Relaxed structures from a DFT study of the aqueous equilibrium [Pt(OH)2(H2O)2] ⇌ [Pt(OH)3(H2O)]⁻ + H⁺

They can include metastable forms and fragments. Learned potentials proposed many of the starting structures.

A dissolved species (6 H, 4 O and 1 Pt atoms, singlet), relaxed in B3LYP-D4 in a continuum of water:
11
pbc="F F F"
Pt 0.102 0.172 0.138
O 0.179 -0.726 -1.775
O 2.052 0.535 0.027
O -0.023 1.031 1.921
O -1.98 -0.194 0.224
H 0.875 1.31 2.157
H -2.477 0.392 -0.375
H 0.048 -1.69 -1.73
H 2.496 -0.21 0.46
H 1.066 -0.606 -2.161
H -2.339 -0.016 1.113

A dissolved species with 12 outer waters (30 H, 16 O and 1 Pt atoms, singlet), relaxed in B3LYP-D4 in a continuum of water:
47
pbc="F F F"
Pt -0.716 1.006 -0.51
O -0.989 0.247 -2.442
O 1.247 1.299 -0.852
O -0.518 1.639 1.391
O -2.742 0.639 -0.123
H 0.244 2.244 1.438
H -3.283 0.785 -0.948
H -0.962 -0.764 -2.342
H 1.676 0.514 -0.442
H -0.205 0.5 -3.007
H -3.066 1.251 0.599
O -3.979 -3.776 1.487
H -3.879 -4 2.426
H -3.957 -4.633 1.031
O 1.309 1.127 -3.479
H 1.461 1.218 -2.49
H 1.909 0.425 -3.772
O -2.013 -2.043 0.581
H -2.455 -1.187 0.408
H -2.713 -2.655 0.907
O -0.927 -2.32 -1.968
H 0.037 -2.497 -1.828
H -1.321 -2.324 -1.063
O 2.015 3.115 0.881
H 1.771 2.48 0.137
H 1.977 4.003 0.498
O 1.777 -2.627 -1.604
H 1.985 -2.08 -0.804
H 2.058 -3.526 -1.378
O -3.003 2.318 1.912
H -2.011 2.173 1.878
H -3.299 1.914 2.741
O 4.485 -0.378 1.874
H 4.484 0.613 1.916
H 5.282 -0.608 1.373
O 2.182 -0.986 0.505
H 1.456 -1.021 1.175
H 3.018 -0.815 1.003
O 4.352 2.352 2.044
H 5.08 2.796 1.585
H 3.528 2.67 1.591
O 0.024 -0.925 2.244
H -0.672 -1.403 1.743
H -0.157 0.028 2.039
O -3.729 0.817 -2.59
H -3.97 1.7 -2.912
H -2.791 0.696 -2.852

A dissolved species with 12 outer waters (30 H, 16 O and 1 Pt atoms, singlet), relaxed in B3LYP-D4 in a continuum of water:
47
pbc="F F F"
Pt -0.001 0.289 0.157
O 0.092 -1.028 -1.457
O 1.975 0.196 0.535
O -0.248 1.494 1.747
O -2.022 0.369 -0.296
H 0.622 1.649 2.162
H -2.418 1.296 -0.312
H -0.458 -1.827 -1.167
H 2.21 -0.747 0.647
H 1 -1.353 -1.711
H -2.53 -0.212 0.329
O -1.657 -0.088 3.378
H -2.245 0.476 3.903
H -1.128 0.543 2.805
O 2.529 1.619 2.686
H 2.428 1.062 1.859
H 2.965 2.433 2.391
O -1.184 3.093 -2.72
H -0.323 3.374 -2.374
H -1.042 2.161 -3.022
O -1.389 -2.965 -0.476
H -1.93 -2.499 0.196
H -0.733 -3.494 0.044
O 0.566 -4.341 0.867
H 0.4 -4.38 1.822
H 1.349 -3.746 0.767
O -2.892 2.826 -0.561
H -2.315 3.005 -1.343
H -2.448 3.289 0.192
O 3.375 0.757 -1.637
H 2.833 0.633 -0.799
H 2.886 1.408 -2.163
O -2.924 -1.457 1.423
H -3.856 -1.613 1.634
H -2.524 -1.021 2.224
O 2.573 -1.76 -2.14
H 2.756 -2.153 -3.006
H 2.98 -0.852 -2.134
O -0.924 0.495 -3.563
H -0.305 0.386 -4.301
H -0.569 -0.077 -2.846
O -1.462 3.829 1.54
H -1.973 3.942 2.355
H -0.989 2.948 1.644
O 2.66 -2.612 0.46
H 2.753 -2.458 -0.509
H 3.536 -2.891 0.766

A dissolved species with 12 outer waters (30 H, 16 O and 1 Pt atoms, singlet), relaxed in B3LYP-D4 in a continuum of water:
47
pbc="F F F"
Pt -0.41 -0.008 0.807
O -0.441 -1.67 -0.421
O 1.586 -0.008 1.006
O -0.475 1.627 1.991
O -2.491 0.124 0.615
H 0.341 1.66 2.514
H -2.651 0.941 0.033
H 0.266 -2.344 -0.178
H 1.993 -0.652 0.398
H -0.255 -1.396 -1.373
H -2.85 0.37 1.509
O 2.148 -0.81 3.454
H 1.969 -0.465 2.526
H 3.066 -0.566 3.646
O -0.441 3.409 0.023
H -0.459 2.829 0.843
H -0.513 4.322 0.339
O -2.401 0.456 -3.088
H -2.921 -0.242 -2.614
H -2.835 0.575 -3.946
O 1.483 -3.388 0.123
H 1.63 -3.415 1.101
H 2.201 -2.825 -0.239
O -3.606 -1.415 -1.487
H -3.301 -1.023 -0.642
H -4.574 -1.369 -1.449
O 0.009 -0.89 -2.891
H -0.778 -0.326 -3.068
H 0.784 -0.284 -2.832
O 1.773 -3.444 2.855
H 2.535 -3.961 3.155
H 1.965 -2.511 3.134
O -2.743 2.201 -0.955
H -2.568 1.746 -1.81
H -1.924 2.703 -0.73
O 2.307 0.577 -2.512
H 2.822 0.952 -3.243
H 2.236 1.293 -1.822
O 3.221 -1.533 -0.994
H 4.123 -1.337 -0.7
H 2.97 -0.793 -1.598
O 2.129 2.247 -0.409
H 1.966 1.464 0.184
H 1.292 2.756 -0.358
O -2.844 1.102 3.104
H -3.4 1.894 3.144
H -1.934 1.426 2.855

A dissolved species (5 H, 4 O and 1 Pt atoms, charge -1, singlet), relaxed in B3LYP-D4 in a continuum of water:
10
pbc="F F F"
Pt -0.069 0.258 -0.064
O -0.307 -1.169 -1.501
O 0.626 1.576 -1.388
O 0.096 1.655 1.413
O -0.834 -1.104 1.37
H -0.205 -1.254 2.098
H 0.621 1.123 -2.245
H 0.467 2.456 1.016
H 0.564 -1.565 -1.652
H -0.958 -1.977 0.953

A dissolved species (5 H, 4 O and 1 Pt atoms, charge -1, singlet), relaxed in B3LYP-D4 in a continuum of water:
10
pbc="F F F"
Pt -0.033 0.273 -0.045
O -0.588 -1.002 -1.536
O 0.746 1.567 -1.346
O 0.451 1.527 1.489
O -0.886 -1.06 1.366
H -0.236 -1.357 2.027
H 0.624 1.171 -2.222
H 0.911 2.289 1.108
H 0.189 -1.54 -1.75
H -1.178 -1.869 0.909

A dissolved species (3 H, 3 O and 1 Pt atoms, charge -1, singlet), relaxed in B3LYP-D4 in a continuum of water:
7
pbc="F F F"
Pt 0.155 0.071 -0.52
O 1.005 -1.561 0.34
O -0.442 1.614 -1.641
O -1.247 -0.277 0.794
H -0.28 2.444 -1.166
H -0.901 -1.055 1.271
H 1.71 -1.235 0.921

A dissolved species (3 H, 3 O and 1 Pt atoms, charge -1, singlet), relaxed in B3LYP-D4 in a continuum of water:
7
pbc="F F F"
Pt 0.217 0.015 -0.469
O -0.336 0.481 1.344
O -0.827 -1.689 -0.109
O 1.305 1.566 -1.118
H 2.213 1.481 -0.786
H -0.859 -0.296 1.619
H -1.713 -1.559 -0.48

A dissolved species (3 H, 3 O and 1 Pt atoms, charge -1, singlet), relaxed in B3LYP-D4 in a continuum of water:
7
pbc="F F F"
Pt 0.171 -0.341 -0.422
O 1.763 0.309 0.658
O -0.81 -0.019 1.234
O -1.178 -1.112 -1.686
H 1.899 1.241 0.429
H -0.118 0.319 1.833
H -1.726 -0.397 -2.047

A dissolved species with 12 outer waters (29 H, 16 O and 1 Pt atoms, charge -1, singlet), relaxed in B3LYP-D4 in a continuum of water:
46
pbc="F F F"
Pt 0.657 -1.273 0.177
O -0.223 -2.355 -1.32
O 1.391 0.12 -1.075
O 1.436 -0.228 1.756
O -0.115 -2.679 1.528
H 0.471 -2.709 2.333
H 1.21 -0.137 -2
H 2.235 0.235 1.445
H 0.12 -2.069 -2.185
H -0.111 -3.573 1.095
O 3.619 1.046 0.123
H 3.391 1.995 0.217
H 2.884 0.686 -0.439
O -2.827 0.033 1.163
H -2.756 -0.439 0.297
H -3.591 0.621 1.065
O -0.609 1.476 2.023
H 0.167 0.844 1.981
H -1.385 0.947 1.721
O -0.953 2.378 4.583
H -0.832 2.025 3.665
H -0.938 1.593 5.15
O -0.247 -4.733 -0.207
H 0.577 -5.221 -0.354
H -0.194 -3.928 -0.804
O -1.722 2.856 -2.201
H -1.426 3.549 -2.81
H -0.979 2.748 -1.548
O -1.977 0.369 -3.388
H -2.298 -0.2 -2.65
H -1.888 1.269 -2.99
O 1.533 -2.121 3.56
H 1.645 -1.328 2.947
H 2.39 -2.574 3.557
O 0.489 -0.749 -3.63
H 0.852 -0.644 -4.522
H -0.398 -0.302 -3.637
O 0.277 2.434 -0.423
H 0.68 1.56 -0.719
H -0.115 2.213 0.456
O 2.588 3.692 0.328
H 1.72 3.323 0.02
H 2.876 4.284 -0.383
O -2.615 -1.292 -1.246
H -1.72 -1.765 -1.273
H -3.286 -1.977 -1.385

A dissolved species with 12 outer waters (29 H, 16 O and 1 Pt atoms, charge -1, singlet), relaxed in B3LYP-D4 in a continuum of water:
46
pbc="F F F"
Pt -0.062 0.077 -0.055
O -0.316 -0.906 -1.83
O 1.117 1.449 -0.942
O 0.209 1.024 1.734
O -1.313 -1.337 0.83
H -1.391 -1.289 1.825
H 1.54 1.041 -1.718
H 0.837 1.759 1.609
H -0.119 -1.842 -1.628
H -2.244 -1.244 0.474
O 1.195 -0.914 3.201
H 0.909 -0.114 2.654
H 1.875 -0.599 3.814
O -1.537 -1.213 3.508
H -1.795 -0.262 3.535
H -0.562 -1.193 3.643
O -3.751 -1.105 -0.223
H -3.493 -0.883 -1.158
H -4.204 -0.315 0.11
O 0.84 -3.409 -1.014
H 1.631 -3.25 -1.589
H 0.549 -4.31 -1.218
O -2.767 -0.551 -2.674
H -2.965 -1.222 -3.344
H -1.809 -0.719 -2.397
O 2.992 -2.684 -2.556
H 2.631 -1.827 -2.898
H 3.143 -3.228 -3.343
O -1.978 1.497 3.111
H -1.132 1.413 2.57
H -1.755 2.088 3.845
O 2.194 3.064 0.91
H 1.566 3.815 0.838
H 1.935 2.476 0.152
O -0.504 3.435 -1.627
H 0.114 2.666 -1.434
H -0.206 3.796 -2.474
O 1.813 -0.312 -3.21
H 1.601 -0.089 -4.128
H 0.931 -0.544 -2.767
O 0.197 5.037 0.477
H -0.124 4.507 -0.296
H -0.504 4.959 1.142
O 1.773 -3.209 1.668
H 1.393 -3.171 0.765
H 1.544 -2.362 2.108

A dissolved species with 12 outer waters (29 H, 16 O and 1 Pt atoms, charge -1, singlet), relaxed in B3LYP-D4 in a continuum of water:
46
pbc="F F F"
Pt -1.319 0.306 -0.126
O -1.723 -0.986 -1.671
O -0.272 1.551 -1.314
O -0.881 1.502 1.464
O -2.29 -0.979 1.214
H -1.555 -1.589 1.522
H -0.445 1.334 -2.247
H -0.62 2.387 1.154
H -1.071 -1.706 -1.546
H -2.933 -1.537 0.703
O 2.197 0.944 -0.422
H 1.29 1.164 -0.785
H 2.02 0.609 0.483
O -0.081 -2.351 1.805
H 0.118 -2.614 0.876
H 0.467 -1.541 1.952
O 1.517 -0.79 -4.409
H 0.592 -0.455 -4.273
H 1.42 -1.583 -4.957
O 0.313 -2.898 -0.899
H 0.432 -3.811 -1.201
H 1.103 -2.398 -1.245
O -1.561 1.13 3.99
H -1.366 1.284 3.018
H -2.134 0.348 4.008
O -0.012 3.923 -0.09
H -0.147 3.123 -0.662
H 0.954 3.921 0.077
O 1.282 0.06 2.128
H 0.492 0.633 1.904
H 1.403 0.202 3.092
O -0.933 0.212 -3.831
H -1.649 0.316 -4.475
H -1.318 -0.304 -3.047
O 2.377 -1.446 -1.854
H 2.369 -0.595 -1.355
H 2.098 -1.207 -2.77
O -3.852 -2.161 -0.647
H -3.095 -1.772 -1.184
H -3.77 -3.121 -0.744
O 0.988 0.598 4.882
H 0.98 -0.198 5.433
H 0.039 0.756 4.644
O 2.803 3.564 0.234
H 3.091 3.568 1.16
H 2.684 2.609 0.01

A dissolved species with 12 outer waters (29 H, 16 O and 1 Pt atoms, charge -1, singlet), relaxed in B3LYP-D4 in a continuum of water:
46
pbc="F F F"
Pt -0.725 0.159 -0.327
O -1.97 -0.466 -1.821
O -0.273 1.812 -1.392
O 0.529 0.8 1.145
O -1.176 -1.545 0.779
H -0.605 -1.693 1.582
H -1.005 1.982 -2.015
H 0.842 1.689 0.917
H -2.601 -1.115 -1.478
H -1.054 -2.371 0.219
O 1.048 -2.996 -2.493
H 1.706 -2.403 -2.048
H 0.513 -2.389 -3.061
O -0.841 -3.694 -0.72
H -0.104 -3.475 -1.359
H -0.519 -4.449 -0.205
O -1.085 1.343 3.192
H -0.5 1.112 2.413
H -1.12 2.324 3.163
O 0.36 -2.177 2.9
H 0.115 -3.049 3.245
H 0.289 -1.552 3.669
O -0.542 -1.242 -3.899
H -1.125 -0.976 -3.124
H -1.137 -1.674 -4.529
O -1.088 4.104 2.655
H -0.504 4.636 3.216
H -0.61 4.028 1.791
O 2.464 -0.972 1.398
H 1.961 -1.646 1.894
H 1.782 -0.241 1.301
O 0.113 -0.346 4.896
H 0.976 0.006 5.16
H -0.313 0.38 4.363
O 2.036 1.103 -2.525
H 1.149 1.38 -2.15
H 1.855 0.875 -3.449
O 0.25 3.773 0.282
H 0.004 3.087 -0.412
H 0.625 4.523 -0.202
O 2.848 -1.288 -1.325
H 2.56 -0.422 -1.698
H 2.703 -1.218 -0.35
O -2.729 1.768 -3.025
H -2.541 1.643 -3.967
H -2.56 0.874 -2.61

A dissolved species with 12 outer waters (29 H, 16 O and 1 Pt atoms, charge -1, singlet), relaxed in B3LYP-D4 in a continuum of water:
46
pbc="F F F"
Pt 0.175 0.047 0.02
O -0.092 -1.219 -1.563
O 1.435 1.179 -1.075
O 0.445 1.283 1.624
O -1.086 -1.116 1.215
H -0.5 -1.614 1.872
H 1.138 1.099 -2.002
H 0.685 2.164 1.29
H 0.731 -1.744 -1.613
H -1.528 -1.804 0.647
O 2.081 -0.032 3.221
H 2.001 0.335 4.113
H 1.5 0.546 2.639
O -3.527 2.72 1.444
H -4.364 2.239 1.357
H -2.962 2.151 2.033
O 0.072 0.495 -3.63
H -0.057 -0.198 -2.926
H -0.735 1.053 -3.586
O 1.845 -3.903 0.969
H 1.215 -4.592 0.706
H 2.064 -3.427 0.13
O 0.587 -2.312 2.84
H 1.182 -1.546 3.036
H 1.084 -2.874 2.196
O -1.95 -2.808 -0.677
H -1.265 -2.241 -1.161
H -2.806 -2.579 -1.07
O -2.218 2.147 -3.422
H -2.216 2.306 -2.446
H -3.026 1.642 -3.593
O 3.68 -0.203 -0.866
H 2.866 0.378 -0.973
H 4.3 0.092 -1.55
O 0.748 3.687 -0.342
H -0.217 3.566 -0.427
H 1.092 2.809 -0.66
O -1.886 2.536 -0.746
H -1.373 1.726 -0.526
H -2.546 2.616 -0.012
O -1.848 1.185 2.939
H -2.077 0.272 2.7
H -0.969 1.306 2.466
O 2.441 -2.561 -1.349
H 2.903 -3.068 -2.033
H 2.978 -1.735 -1.211

A dissolved species with 12 outer waters (29 H, 16 O and 1 Pt atoms, charge -1, singlet), relaxed in B3LYP-D4 in a continuum of water:
46
pbc="F F F"
Pt -0.901 0.008 0.192
O -1.468 -0.907 -1.539
O -0.33 1.634 -0.849
O -0.304 0.89 1.934
O -1.451 -1.699 1.269
H -1.017 -1.641 2.165
H -0.616 1.535 -1.772
H 0.435 1.509 1.785
H -2.321 -1.348 -1.417
H -1.008 -2.495 0.85
O 0.657 -2.412 -2.049
H -0.171 -1.88 -1.866
H 0.86 -2.208 -2.988
O 1.748 2.972 1.688
H 1.031 3.508 1.264
H 1.98 3.433 2.507
O -0.379 4.005 0.32
H -0.428 3.136 -0.181
H -0.17 4.673 -0.349
O -3.834 1.506 0.799
H -3.114 0.982 0.388
H -3.405 1.823 1.628
O -2.292 2.249 3
H -2.532 1.79 3.819
H -1.513 1.729 2.625
O 2.346 1.451 -0.64
H 2.445 1.932 0.204
H 1.363 1.512 -0.801
O -0.875 0.488 -3.672
H -1.221 -0.06 -2.904
H -1.651 0.715 -4.206
O 2.02 -2.588 1.844
H 2.308 -2.051 1.053
H 2.817 -3.037 2.163
O 0.11 -1.249 3.416
H 0.076 -0.354 2.964
H 0.864 -1.707 2.983
O -0.011 -3.761 0.339
H 0.753 -3.51 0.908
H 0.271 -3.499 -0.562
O 2.627 -1.295 -0.434
H 2.53 -0.311 -0.469
H 1.929 -1.65 -1.036
O 0.971 -1.328 -4.625
H 0.587 -1.835 -5.356
H 0.285 -0.654 -4.393
